Relaxed crystal structures

LaPt3 (P63/mmc), relaxed in r2SCAN:
{"group": "P6_3/mmc", "cell": {"a": 6.056, "c": 4.814}, "sites": [["Pt", "6h", 0.8461, 0.6922, 0.25], ["La", "2c", "1/3", "2/3", 0.25]]}

Ni3Bi (P63/mmc), relaxed in r2SCAN:
{"group": "P6_3/mmc", "cell": {"a": 5.504, "c": 4.223}, "sites": [["Ni", "6h", 0.8491, 0.6982, 0.25], ["Bi", "2c", "1/3", "2/3", 0.25]]}

Ti3Bi (Cmcm), relaxed in r2SCAN:
{"group": "Cmcm", "cell": {"a": 6.279, "b": 9.915, "c": 4.805}, "sites": [["Ti", "4c", 0, 0.1269, 0.25], ["Ti", "8g", 0.2423, 0.4093, 0.25], ["Bi", "4c", 0, 0.6678, 0.25]]}

Ti3Bi (Cmcm), no spin, relaxed in r2SCAN:
{"group": "Cmcm", "cell": {"a": 6.25, "b": 9.833, "c": 4.815}, "sites": [["Ti", "4c", 0, 0.129, 0.25], ["Ti", "8g", 0.2381, 0.408, 0.25], ["Bi", "4c", 0, 0.6694, 0.25]]}

ScTl3 (P63/mmc), no spin, relaxed in r2SCAN:
{"group": "P6_3/mmc", "cell": {"a": 6.504, "c": 5.509}, "sites": [["Tl", "6h", 0.8321, 0.6642, 0.25], ["Sc", "2c", "1/3", "2/3", 0.25]]}
